Relaxed structures: Fm-3m Al(111) on P63/mmc Tm(0001)

19 cells of Al(111) on 12 of Tm(0001), with [5-3-2] along [1-100]; the film is strained by +0.2% and +0.2% in the plane and +0.0% along its normal. The learned potential PET-MAD placed the film on the substrate, for up to three pairs of terminations. DFT then relaxed up to 6 Å on each side of the interface, with the rest of the substrate held and the rest of the film rigid, and the same atoms of each slab alone.

The strained slab of Fm-3m Al(111) alone (Al114), relaxed in r2SCAN+rVV10:
114
Lattice="0 12.2902 0 -10.6436 -6.1451 0 0 0 25.6" pbc="T T F"
Al -9.363 -3.945 7.006
Al -6.562 -3.621 7.006
Al -8.243 -1.357 7.006
Al -5.442 -1.034 7.006
Al -2.641 -0.71 7.006
Al -9.923 0.907 7.006
Al -7.122 1.23 7.006
Al -4.321 1.554 7.006
Al -1.52 1.877 7.006
Al -8.803 3.494 7.006
Al -6.002 3.817 7.006
Al -3.201 4.141 7.006
Al -0.4 4.464 7.006
Al -10.483 5.758 7.006
Al -7.682 6.082 7.006
Al -4.881 6.405 7.006
Al -2.08 6.728 7.006
Al -3.761 8.992 7.006
Al -0.96 9.316 7.006
Al -9.554 -2.314 9.354
Al -6.753 -1.99 9.354
Al -3.952 -1.667 9.354
Al -8.434 0.273 9.354
Al -5.633 0.597 9.354
Al -2.832 0.92 9.354
Al -0.031 1.244 9.354
Al -10.114 2.537 9.354
Al -7.313 2.861 9.354
Al -4.512 3.184 9.354
Al -1.711 3.508 9.354
Al -8.994 5.125 9.354
Al -6.193 5.448 9.354
Al -3.392 5.772 9.354
Al -0.591 6.095 9.354
Al -7.873 7.712 9.354
Al -5.072 8.036 9.354
Al -2.271 8.359 9.354
Al -1.151 10.946 9.354
Al -8.064 -2.955 11.653
Al -5.263 -2.632 11.653
Al -9.745 -0.691 11.653
Al -6.944 -0.368 11.653
Al -4.143 -0.044 11.653
Al -1.342 0.279 11.653
Al -8.624 1.896 11.653
Al -5.823 2.22 11.653
Al -3.023 2.543 11.653
Al -0.222 2.866 11.653
Al -10.305 4.16 11.653
Al -7.504 4.484 11.653
Al -4.703 4.807 11.653
Al -1.902 5.13 11.653
Al -9.185 6.747 11.653
Al -6.384 7.071 11.653
Al -3.583 7.394 11.653
Al -0.782 7.718 11.653
Al -2.462 9.982 11.653
Al -9.371 -3.925 13.948
Al -6.57 -3.602 13.948
Al -8.251 -1.338 13.948
Al -5.45 -1.015 13.948
Al -2.649 -0.691 13.948
Al -9.931 0.926 13.948
Al -7.131 1.249 13.948
Al -4.33 1.573 13.948
Al -1.529 1.896 13.948
Al -8.811 3.513 13.948
Al -6.01 3.837 13.948
Al -3.209 4.16 13.948
Al -0.408 4.484 13.948
Al -10.492 5.777 13.948
Al -7.691 6.101 13.948
Al -4.89 6.424 13.948
Al -2.089 6.747 13.948
Al -3.769 9.011 13.948
Al -0.969 9.335 13.948
Al -9.556 -2.313 16.241
Al -6.755 -1.989 16.241
Al -3.954 -1.666 16.241
Al -8.435 0.275 16.241
Al -5.634 0.598 16.241
Al -2.833 0.922 16.241
Al -0.033 1.245 16.241
Al -10.116 2.539 16.241
Al -7.315 2.862 16.241
Al -4.514 3.186 16.241
Al -1.713 3.509 16.241
Al -8.995 5.126 16.241
Al -6.195 5.449 16.241
Al -3.394 5.773 16.241
Al -0.593 6.096 16.241
Al -7.875 7.713 16.241
Al -5.074 8.037 16.241
Al -2.273 8.36 16.241
Al -1.153 10.948 16.241
Al -8.065 -2.965 18.556
Al -5.264 -2.642 18.556
Al -9.745 -0.701 18.556
Al -6.944 -0.378 18.556
Al -4.143 -0.054 18.556
Al -1.343 0.269 18.556
Al -8.625 1.886 18.556
Al -5.824 2.21 18.556
Al -3.023 2.533 18.556
Al -0.222 2.857 18.556
Al -10.306 4.15 18.556
Al -7.505 4.474 18.556
Al -4.704 4.797 18.556
Al -1.903 5.12 18.556
Al -9.185 6.738 18.556
Al -6.384 7.061 18.556
Al -3.583 7.384 18.556
Al -0.782 7.708 18.556
Al -2.463 9.972 18.556
